Relaxed surfaces of FeNi5Ge3 (P63/mcm)

Miller indices refer to the conventional cell with roughly a = 6.9 Å, c = 5.0 Å. A slab's termination, or an adsorbate's site, needn't be the most stable one. Unless it was free, the lattice is the bulk crystal's, which may come from another functional.

A (10-10) slab (4 Fe, 12 Ge and 20 Ni atoms, net moment 11.3 μB), relaxed in RPBE:
36
Lattice="5.133 0 0 0 7.0576 0 0 0 24.4558" pbc="T T F"
Ge 1.283 2.041 6.885
Ge 3.85 5.016 6.885
Ni 3.85 2.629 7.001
Ni 1.283 4.429 7.001
Ni 0 0 7.325
Ni 2.566 0 7.325
Ge 3.85 1.188 8.991
Ge 1.283 5.869 8.991
Fe 0 3.529 9.074
Fe 2.566 3.529 9.074
Ni 1.283 1.232 9.293
Ni 3.85 5.826 9.293
Ni 3.85 2.319 11.059
Ni 1.283 4.738 11.059
Ni 0 0 11.314
Ni 2.566 0 11.314
Ge 1.283 2.358 11.314
Ge 3.85 4.7 11.314
Ge 3.85 1.171 13.142
Ni 0 3.529 13.142
Ni 2.566 3.529 13.142
Ge 1.283 5.887 13.142
Ni 1.283 1.209 13.396
Ni 3.85 5.848 13.396
Ni 3.85 2.297 15.163
Ni 1.283 4.761 15.163
Fe 0 0 15.382
Fe 2.566 0 15.382
Ge 1.283 2.341 15.465
Ge 3.85 4.717 15.465
Ni 0 3.529 17.131
Ni 2.566 3.529 17.131
Ni 1.283 0.9 17.455
Ni 3.85 6.158 17.455
Ge 3.85 1.488 17.57
Ge 1.283 5.57 17.57

A (10-10) slab with H added as an adsorbate (8 Fe, 24 Ge, 1 H and 40 Ni atoms, net moment 21.3 μB), relaxed in RPBE with the first 36 atoms held:
73
Lattice="5.133 7.0576 0 -5.133 7.0576 0 0 0 24.4558" pbc="T T F"
Ge 1.283 2.041 5.635
Ge -1.283 5.016 5.635
Ge 1.283 9.099 5.635
Ge -1.283 12.074 5.635
Ni -1.283 2.629 5.751
Ni 1.283 4.429 5.751
Ni -1.283 9.687 5.751
Ni 1.283 11.486 5.751
Ni 0 0 6.075
Ni -2.566 7.058 6.075
Ni 0 7.058 6.075
Ni 2.566 7.058 6.075
Ge -3.85 5.869 7.741
Ge 1.283 5.869 7.741
Ge -1.283 8.246 7.741
Ge 3.85 8.246 7.741
Fe -2.566 3.529 7.824
Fe 0 3.529 7.824
Fe 2.566 3.529 7.824
Fe 0 10.586 7.824
Ni -1.283 5.826 8.043
Ni 3.85 5.826 8.043
Ni -3.85 8.289 8.043
Ni 1.283 8.289 8.043
Ni -1.283 2.319 9.809
Ni 1.283 4.738 9.809
Ni -1.283 9.377 9.809
Ni 1.283 11.796 9.809
Ni 0 0 10.064
Ge 1.283 2.358 10.064
Ge -1.283 4.7 10.064
Ni -2.566 7.058 10.064
Ni 0 7.058 10.064
Ni 2.566 7.058 10.064
Ge 1.283 9.416 10.064
Ge -1.283 11.757 10.064
Ni -2.565 3.531 11.89
Ni 0.004 3.523 11.892
Ni 2.563 3.523 11.892
Ge -3.85 5.865 11.89
Ge 1.283 5.892 11.891
Ge -1.282 8.231 11.902
Ge 3.849 8.231 11.902
Ni -0.002 10.589 11.89
Ni -3.85 8.222 12.103
Ni 1.283 8.278 12.142
Ni -1.286 5.846 12.158
Ni 3.853 5.846 12.158
Ni -1.275 2.334 13.916
Ni 1.283 4.766 13.92
Ni -1.292 9.391 13.916
Ni 1.283 11.836 13.914
Ge 1.283 2.372 14.101
Fe 0.006 7.078 14.109
Fe 2.561 7.078 14.109
Fe 0.003 0.03 14.152
Ge -1.256 4.743 14.243
Fe -2.57 7.087 14.152
Ge 1.283 9.424 14.212
Ge -1.311 11.8 14.243
Ni 0.031 3.455 15.949
Ni -2.569 3.596 15.875
Ni -2.597 10.513 15.949
Ni 0.002 10.653 15.875
Ni -1.229 6.173 16.214
Ni 3.796 6.173 16.214
Ni 1.283 7.973 16.202
Ni -3.85 8.128 16.205
Ge 1.283 5.593 16.286
Ge -3.85 5.69 16.268
Ge -1.186 8.549 16.283
Ge 3.752 8.549 16.283
H 1.283 2.673 16.873

A (10-10) slab with S added as an adsorbate (8 Fe, 24 Ge, 40 Ni and 1 S atoms, net moment 21.2 μB), relaxed in RPBE with the first 36 atoms held:
73
Lattice="5.133 7.0576 0 -5.133 7.0576 0 0 0 24.4558" pbc="T T F"
Ge 1.283 2.041 5.635
Ge -1.283 5.016 5.635
Ge 1.283 9.099 5.635
Ge -1.283 12.074 5.635
Ni -1.283 2.629 5.751
Ni 1.283 4.429 5.751
Ni -1.283 9.687 5.751
Ni 1.283 11.486 5.751
Ni 0 0 6.075
Ni -2.566 7.058 6.075
Ni 0 7.058 6.075
Ni 2.566 7.058 6.075
Ge -3.85 5.869 7.741
Ge 1.283 5.869 7.741
Ge -1.283 8.246 7.741
Ge 3.85 8.246 7.741
Fe -2.566 3.529 7.824
Fe 0 3.529 7.824
Fe 2.566 3.529 7.824
Fe 0 10.586 7.824
Ni -1.283 5.826 8.043
Ni 3.85 5.826 8.043
Ni -3.85 8.289 8.043
Ni 1.283 8.289 8.043
Ni -1.283 2.319 9.809
Ni 1.283 4.738 9.809
Ni -1.283 9.377 9.809
Ni 1.283 11.796 9.809
Ni 0 0 10.064
Ge 1.283 2.358 10.064
Ge -1.283 4.7 10.064
Ni -2.566 7.058 10.064
Ni 0 7.058 10.064
Ni 2.566 7.058 10.064
Ge 1.283 9.416 10.064
Ge -1.283 11.757 10.064
Ni -0.003 3.514 11.872
Ni 2.566 3.543 11.903
Ge -3.848 5.875 11.913
Ge 1.281 5.875 11.913
Ge -1.283 8.224 11.885
Ge 3.85 8.248 11.907
Ni 0.001 10.601 11.903
Ni 2.569 10.571 11.872
Ni -1.283 5.852 12.129
Ni 3.85 5.872 12.114
Ni -3.833 8.261 12.149
Ni 1.266 8.261 12.149
Ni -1.283 2.348 13.932
Ni 1.214 4.696 13.927
Ni -1.283 9.323 13.904
Ni 1.353 11.754 13.927
Fe 2.57 7.031 14.096
Ge -1.283 11.724 14.134
Fe -0.003 14.089 14.096
Ge 1.259 2.303 14.233
Ge -1.283 4.73 14.204
Fe -2.559 7.031 14.157
Fe -0.008 7.031 14.157
Ge 1.307 9.361 14.233
Ni -2.554 10.546 15.861
Ni -0.013 10.546 15.861
Ni -2.562 3.546 16.021
Ni -0.005 3.546 16.021
Ni 3.85 6.034 16.154
Ni -3.847 7.953 16.214
Ni 1.28 7.953 16.214
Ge 3.85 8.42 16.196
Ge -3.956 5.583 16.25
Ge 1.39 5.583 16.25
Ni -1.283 6.063 16.316
Ge -1.283 8.467 16.276
S -1.283 4.309 17.678

A (10-10) slab (8 Fe, 24 Ge and 40 Ni atoms, net moment 21.8 μB), relaxed in RPBE with the first 36 atoms held:
72
Lattice="5.133 7.0576 0 -5.133 7.0576 0 0 0 24.4558" pbc="T T F"
Ge 1.283 2.041 5.635
Ge -1.283 5.016 5.635
Ge 1.283 9.099 5.635
Ge -1.283 12.074 5.635
Ni -1.283 2.629 5.751
Ni 1.283 4.429 5.751
Ni -1.283 9.687 5.751
Ni 1.283 11.486 5.751
Ni 0 0 6.075
Ni -2.566 7.058 6.075
Ni 0 7.058 6.075
Ni 2.566 7.058 6.075
Ge -3.85 5.869 7.741
Ge 1.283 5.869 7.741
Ge -1.283 8.246 7.741
Ge 3.85 8.246 7.741
Fe -2.566 3.529 7.824
Fe 0 3.529 7.824
Fe 2.566 3.529 7.824
Fe 0 10.586 7.824
Ni -1.283 5.826 8.043
Ni 3.85 5.826 8.043
Ni -3.85 8.289 8.043
Ni 1.283 8.289 8.043
Ni -1.283 2.319 9.809
Ni 1.283 4.738 9.809
Ni -1.283 9.377 9.809
Ni 1.283 11.796 9.809
Ni 0 0 10.064
Ge 1.283 2.358 10.064
Ge -1.283 4.7 10.064
Ni -2.566 7.058 10.064
Ni 0 7.058 10.064
Ni 2.566 7.058 10.064
Ge 1.283 9.416 10.064
Ge -1.283 11.757 10.064
Ni -2.566 3.529 11.891
Ni 0 3.529 11.891
Ni 2.566 3.528 11.89
Ge -3.85 5.886 11.891
Ge 1.283 5.886 11.891
Ge -1.283 8.231 11.891
Ge 3.85 8.229 11.891
Ni 0 10.586 11.89
Ni 3.85 5.849 12.147
Ni -1.283 5.853 12.143
Ni -3.851 8.264 12.146
Ni 1.284 8.264 12.146
Ni -1.283 2.297 13.911
Ni 1.284 4.761 13.911
Ni -1.283 9.356 13.91
Ni 1.283 11.819 13.911
Fe -0.001 0 14.133
Fe -2.567 7.058 14.133
Fe 0 7.058 14.133
Fe 2.568 7.058 14.133
Ge 1.282 2.343 14.209
Ge -1.283 4.714 14.204
Ge 1.284 9.401 14.209
Ge -1.283 11.774 14.213
Ni -2.565 3.532 15.88
Ni -0.002 3.532 15.88
Ni -2.567 10.583 15.878
Ni 0.001 10.583 15.878
Ni -1.283 6.147 16.202
Ni 3.85 6.158 16.204
Ni -3.855 7.96 16.201
Ni 1.288 7.96 16.201
Ge -3.852 5.571 16.317
Ge 1.285 5.571 16.317
Ge -1.283 8.537 16.309
Ge 3.85 8.546 16.318
